Relaxed surfaces of MgMnNiF6 (P-421m)

Miller indices refer to the conventional cell with roughly a = 4.7 Å, c = 9.4 Å. A slab's termination, or an adsorbate's site, needn't be the most stable one. Unless it was free, the lattice is the bulk crystal's, which may come from another functional.

A (110) slab (48 F, 8 Mg, 8 Mn and 8 Ni atoms), relaxed in r2SCAN+U:
72
Lattice="6.6777 0 0 0 9.4466 0 0 0 27.0411" pbc="T T F"
F 5.008 3.803 7.149
F 5.008 0.741 7.234
F 5.008 7.241 7.154
Mn 5.008 5.53 8.196
Mg 5.008 2.287 8.334
F 0.392 2.265 8.424
F 2.947 2.265 8.424
F 0.45 5.621 8.421
F 2.889 5.621 8.421
Ni 5.008 8.689 8.446
F 0.422 8.658 8.47
F 2.917 8.658 8.47
Ni 1.669 0.751 8.634
Mn 1.669 3.918 8.591
Mg 1.669 7.148 8.7
F 5.008 3.83 9.68
F 5.008 0.812 9.801
F 5.008 7.144 9.8
F 1.669 0.783 10.594
F 1.669 3.846 10.637
F 1.669 7.164 10.609
Mn 5.008 3.899 11.722
Ni 5.008 0.765 11.794
F 3.646 2.261 11.835
F 6.371 2.261 11.835
Mg 5.008 7.167 11.756
F 3.686 8.676 11.821
F 6.33 8.676 11.821
Mg 1.669 2.29 11.926
F 3.733 5.618 11.863
F 6.283 5.618 11.863
Ni 1.669 8.696 11.926
Mn 1.669 5.535 12.017
F 1.669 0.78 13.216
F 1.669 3.803 13.209
F 1.669 7.22 13.282
F 5.008 0.78 13.825
F 5.008 3.803 13.833
F 5.008 7.22 13.759
Mn 5.008 5.535 15.024
Mg 5.008 2.29 15.115
Ni 5.008 8.696 15.115
Ni 1.669 0.765 15.247
F 0.307 2.261 15.206
F 3.032 2.261 15.206
F 0.394 5.618 15.178
F 2.945 5.618 15.178
F 0.348 8.676 15.22
F 2.991 8.676 15.22
Mn 1.669 3.899 15.319
Mg 1.669 7.167 15.285
F 5.008 0.783 16.447
F 5.008 3.846 16.404
F 5.008 7.164 16.433
F 1.669 0.812 17.24
F 1.669 7.144 17.241
F 1.669 3.83 17.361
Mg 5.008 7.148 18.341
Ni 5.008 0.751 18.407
Mn 5.008 3.918 18.45
F 3.73 2.265 18.617
F 6.286 2.265 18.617
F 3.789 5.621 18.62
F 6.227 5.621 18.62
Ni 1.669 8.689 18.596
F 3.761 8.658 18.571
F 6.256 8.658 18.571
Mg 1.669 2.287 18.707
Mn 1.669 5.53 18.845
F 1.669 0.741 19.807
F 1.669 3.803 19.893
F 1.669 7.241 19.887

A (100) slab (36 F, 6 Mg, 6 Mn and 6 Ni atoms), relaxed in r2SCAN+U:
54
Lattice="4.7219 0 0 0 9.4466 0 0 0 28.037" pbc="T T F"
F 1.666 7.223 7.112
F 1.697 0.762 7.166
F 1.548 3.816 7.169
Mn 2.251 5.519 7.99
Mg 2.237 2.304 8.143
Ni 2.348 8.697 8.171
F 3.316 3.832 8.907
F 3.347 0.816 9.024
F 3.371 7.145 8.993
F 0.946 2.259 9.581
F 0.923 5.615 9.588
F 0.928 8.677 9.574
Ni 4.693 0.757 10.502
Mn 4.672 3.914 10.469
Mg 4.702 7.157 10.456
F 3.714 2.264 11.426
F 3.789 5.628 11.36
F 3.738 8.657 11.378
F 1.387 0.772 11.933
F 1.416 3.825 11.947
F 1.359 7.195 11.891
Mg 2.325 2.281 12.843
Mn 2.322 5.548 12.83
Ni 2.332 8.687 12.838
F 3.228 3.829 13.728
F 3.274 0.775 13.756
F 3.293 7.189 13.781
F 0.933 2.257 14.256
F 0.868 5.618 14.309
F 0.913 8.672 14.282
Ni 4.693 0.759 15.199
Mn 4.684 3.898 15.206
Mg 4.686 7.166 15.194
F 3.72 2.252 16.147
F 3.778 5.621 16.091
F 3.747 8.675 16.105
F 1.353 7.183 16.612
F 1.377 0.789 16.659
F 1.427 3.819 16.678
Ni 2.332 8.69 17.535
Mg 2.341 2.29 17.581
Mn 2.311 5.532 17.567
F 3.284 3.832 18.449
F 3.289 0.77 18.463
F 3.307 7.187 18.456
F 1.011 2.301 19.044
F 0.986 8.631 19.013
F 0.957 5.615 19.131
Ni 4.709 0.75 19.866
Mg 4.598 7.143 19.894
Mn 4.613 3.927 20.045
F 4.028 2.224 20.925
F 3.91 5.63 20.868
F 4.059 8.685 20.872

A (103) slab (48 F, 8 Mg, 8 Mn and 8 Ni atoms), relaxed in r2SCAN+U:
72
Lattice="4.7219 0 0 0 17.0265 0 0 0 23.9948" pbc="T T F"
F 3.246 1.446 7.22
F 3.677 15.512 7.267
F 3.913 4.373 7.403
F 3.781 9.872 7.439
F 3.326 12.679 7.388
F 3.316 7.115 7.493
Mn 4.578 0.141 7.982
Mn 2.485 3.103 8.073
Ni 4.615 11.448 8.149
Mg 2.489 14.247 8.075
Ni 2.475 8.672 8.226
Mg 4.609 5.919 8.26
F 0.94 13.135 8.682
F 1.416 15.921 8.669
F 0.889 1.917 8.838
F 1.459 4.83 8.885
F 0.925 7.539 8.895
F 1.444 10.326 8.863
F 3.201 14.435 9.882
F 3.862 0.391 9.956
F 3.283 3.188 10.021
F 3.832 5.975 10.046
F 3.27 8.781 10.04
F 3.796 11.538 9.954
Mn 0.047 13.303 10.641
Mn 2.304 16.218 10.626
Mg 0.029 2.036 10.673
Ni 2.341 4.827 10.733
Ni 0.036 7.619 10.74
Mg 2.328 10.415 10.679
F 0.875 3.669 11.44
F 0.909 9.277 11.443
F 1.516 12.074 11.403
F 1.459 0.925 11.462
F 1.484 6.473 11.515
F 0.836 15.061 11.513
F 3.845 2.045 12.48
F 3.82 7.592 12.534
F 3.197 10.484 12.482
F 3.236 4.849 12.555
F 3.876 13.47 12.592
F 3.269 16.267 12.553
Ni 2.397 0.899 13.255
Ni 4.702 3.69 13.262
Mg 2.39 6.482 13.322
Mg 4.689 15.13 13.316
Mn 4.664 9.326 13.369
Mn 2.408 12.241 13.354
F 1.471 2.543 13.949
F 0.922 5.33 13.975
F 1.502 8.127 14.039
F 1.435 14.007 14.041
F 0.909 16.763 13.955
F 0.84 11.109 14.113
F 3.286 0.979 15.1
F 3.819 3.688 15.11
F 3.805 15.219 15.132
F 3.25 6.601 15.157
F 3.777 9.623 15.326
F 3.301 12.409 15.313
Mg 2.248 2.599 15.735
Ni 2.254 14.097 15.846
Ni 0.114 16.872 15.769
Mn 0.124 5.415 15.922
Mg 0.129 11.297 15.92
Mn 2.217 8.377 16.013
F 0.955 1.403 16.502
F 1.552 4.145 16.592
F 0.965 12.865 16.607
F 1.42 15.673 16.556
F 1.316 10.033 16.728
F 0.885 7.072 16.775

A (102) slab (48 F, 8 Mg, 8 Mn and 8 Ni atoms), relaxed in r2SCAN+U:
72
Lattice="4.7219 0 0 0 13.3575 0 0 0 27.8373" pbc="T T F"
F 3.421 4.474 7.229
F 3.841 1.72 7.696
Ni 2.437 5.961 7.833
F 1.631 7.646 7.913
F 3.233 12.183 8.087
Mg 4.586 3.333 8.304
F 0.926 5.005 8.613
Mn 2.468 0.575 8.66
F 3.768 9.316 8.778
F 1.429 2.418 9.115
Mn 4.578 11.09 9.12
F 3.351 6.54 9.438
Mg 2.346 8.343 9.613
F 0.864 12.994 9.642
F 3.776 3.808 9.995
F 1.449 10.103 10.038
Ni 0.038 5.538 10.393
F 3.298 1.074 10.533
F 0.968 7.291 10.661
Ni 2.332 2.784 10.934
F 3.844 11.701 11.02
Mg 0.015 0.059 11.442
F 1.453 4.538 11.356
F 3.172 8.736 11.437
F 0.887 1.795 11.874
Mn 2.331 10.613 11.931
F 3.801 5.896 12.115
F 1.436 12.481 12.429
Mn 4.703 7.789 12.485
F 3.244 3.196 12.687
F 0.827 9.67 13.004
Mg 2.348 4.942 13.089
F 3.821 0.446 13.199
F 1.476 6.7 13.474
Ni 4.714 2.198 13.648
F 3.263 11.08 13.811
F 0.902 3.955 14.026
Ni 2.353 12.837 14.189
F 3.837 8.335 14.363
F 1.46 1.232 14.638
Mg 4.709 10.093 14.748
F 3.189 5.365 14.833
F 0.883 11.839 15.151
F 3.797 2.555 15.408
Mn 2.342 7.246 15.352
F 1.44 9.139 15.722
Mn 4.692 4.422 15.906
F 3.248 13.24 15.964
Mg 2.376 1.619 16.396
F 0.811 6.299 16.4
F 3.814 10.497 16.482
F 1.483 3.334 16.817
Ni 4.693 12.251 16.904
F 3.328 7.744 17.176
F 0.937 0.603 17.305
Ni 2.398 9.497 17.444
F 3.81 4.932 17.799
F 1.414 11.227 17.843
F 3.225 2.041 18.195
Mg 4.707 6.692 18.224
F 0.989 8.496 18.398
Mn 2.217 3.944 18.717
F 3.789 12.616 18.722
F 1.407 5.719 19.059
Mn 0.107 1.102 19.178
F 3.286 10.029 19.224
Mg 2.225 11.701 19.534
F 0.873 2.852 19.751
F 3.992 7.389 19.924
Ni 0.076 9.074 20.003
F 1.48 13.315 20.141
F 1.06 10.561 20.608
